Relaxed crystal structures

BaZrSe3 (Cmcm), relaxed in r2SCAN+rVV10:
{"group": "Cmcm", "cell": {"a": 4.012, "b": 13.375, "c": 10.222}, "sites": [["Ba", "4c", 0, 0.2576, 0.25], ["Zr", "4a", 0, 0, 0], ["Se", "4c", 0, 0.9475, 0.25], ["Se", "8f", 0, 0.3674, 0.5475]]}

GaZrSe3 (P3m1), relaxed in r2SCAN+rVV10:
{"group": "P3m1", "cell": {"a": 3.778, "c": 20.573}, "sites": [["Ga", "1b", "1/3", "2/3", 0.4399], ["Ga", "1b", "1/3", "2/3", 0.5582], ["Zr", "1a", 0, 0, 0.1499], ["Zr", "1a", 0, 0, 0.8485], ["Se", "1b", "1/3", "2/3", 0.0734], ["Se", "1c", "2/3", "1/3", 0.2265], ["Se", "1a", 0, 0, 0.384], ["Se", "1a", 0, 0, 0.6141], ["Se", "1b", "1/3", "2/3", 0.7719], ["Se", "1c", "2/3", "1/3", 0.925]]}

GaHfSe3 (P3m1), relaxed in r2SCAN+rVV10:
{"group": "P3m1", "cell": {"a": 3.752, "c": 20.626}, "sites": [["Ga", "1b", "1/3", "2/3", 0.441], ["Ga", "1b", "1/3", "2/3", 0.559], ["Hf", "1a", 0, 0, 0.1504], ["Hf", "1a", 0, 0, 0.8496], ["Se", "1b", "1/3", "2/3", 0.0749], ["Se", "1c", "2/3", "1/3", 0.2259], ["Se", "1a", 0, 0, 0.3847], ["Se", "1a", 0, 0, 0.6153], ["Se", "1b", "1/3", "2/3", 0.7741], ["Se", "1c", "2/3", "1/3", 0.9251]]}

PtGaSe3 (P3m1), relaxed in r2SCAN+rVV10:
{"group": "P3m1", "cell": {"a": 3.728, "c": 19.046}, "sites": [["Ga", "1b", "1/3", "2/3", 0.4353], ["Ga", "1b", "1/3", "2/3", 0.563], ["Pt", "1a", 0, 0, 0.1392], ["Pt", "1a", 0, 0, 0.8623], ["Se", "1b", "1/3", "2/3", 0.0713], ["Se", "1c", "2/3", "1/3", 0.2081], ["Se", "1a", 0, 0, 0.3737], ["Se", "1a", 0, 0, 0.6247], ["Se", "1b", "1/3", "2/3", 0.7934], ["Se", "1c", "2/3", "1/3", 0.9301]]}

Mg2P2Se6 (R-3), no spin, relaxed in r2SCAN+rVV10:
{"group": "R-3", "cell": {"a": 6.389, "c": 20.25}, "sites": [["Mg", "6c", 0, 0, 0.1677], ["P", "6c", 0, 0, 0.4452], ["Se", "18f", 0.3298, 0.9951, 0.0821]]}
